Relaxed structures: PbB2GeO6

In PbB2GeO6, every Ge atom was replaced by Si or Sn. Each began in the structure of PbB2GeO6, and the atoms and the lattice relaxed within its symmetry.

PbB2GeO6 (R-3), relaxed in r2SCAN:
{"group": "R-3", "cell": {"a": 4.8, "c": 16.591}, "sites": [["B", "6c", 0, 0, 0.2284], ["Ge", "3b", 0, 0, 0.5], ["O", "18f", 0.0202, 0.4187, 0.8997], ["Pb", "3a", 0, 0, 0]]}

PbB2SiO6 (R-3), relaxed in r2SCAN:
{"group": "R-3", "cell": {"a": 4.704, "c": 16.279}, "sites": [["B", "6c", 0, 0, 0.2258], ["O", "18f", 0.0103, 0.4229, 0.8971], ["Pb", "3a", 0, 0, 0], ["Si", "3b", 0, 0, 0.5]]}

PbB2SiO6 (R-3), relaxed in r2SCAN+rVV10:
{"group": "R-3", "cell": {"a": 4.7, "c": 16.136}, "sites": [["B", "6c", 0, 0, 0.2263], ["O", "18f", 0.0101, 0.423, 0.8976], ["Pb", "3a", 0, 0, 0], ["Si", "3b", 0, 0, 0.5]]}

PbB2SiO6 (R-3), relaxed in HSE06:
{"group": "R-3", "cell": {"a": 4.692, "c": 16.4}, "sites": [["B", "6c", 0, 0, 0.2252], ["O", "18f", 0.0105, 0.5884, 0.8967], ["Pb", "3a", 0, 0, 0], ["Si", "3b", 0, 0, 0.5]]}

PbB2SnO6 (R-3), relaxed in r2SCAN+rVV10:
{"group": "R-3", "cell": {"a": 4.975, "c": 16.767}, "sites": [["B", "6c", 0, 0, 0.2352], ["O", "18f", 0.0353, 0.6162, 0.9049], ["Pb", "3a", 0, 0, 0], ["Sn", "3b", 0, 0, 0.5]]}

PbB2SiO6 (R-3), held on the lattice of PbB2GeO6, relaxed in r2SCAN:
{"group": "R-3", "cell": {"a": 4.8, "c": 16.592}, "sites": [["B", "6c", 0, 0, 0.2248], ["O", "18f", 0.012, 0.5814, 0.8962], ["Pb", "3a", 0, 0, 0], ["Si", "3b", 0, 0, 0.5]]}

PbB2SiO6 (R-3), held on the lattice of PbB2GeO6, relaxed in r2SCAN+rVV10:
{"group": "R-3", "cell": {"a": 4.794, "c": 16.449}, "sites": [["B", "6c", 0, 0, 0.2253], ["O", "18f", 0.0118, 0.5815, 0.8966], ["Pb", "3a", 0, 0, 0], ["Si", "3b", 0, 0, 0.5]]}

PbB2SiO6 (R-3), held on the lattice of PbB2GeO6, relaxed in HSE06:
{"group": "R-3", "cell": {"a": 4.79, "c": 16.71}, "sites": [["B", "6c", 0, 0, 0.2243], ["O", "18f", 0.0122, 0.5817, 0.8958], ["Pb", "3a", 0, 0, 0], ["Si", "3b", 0, 0, 0.5]]}
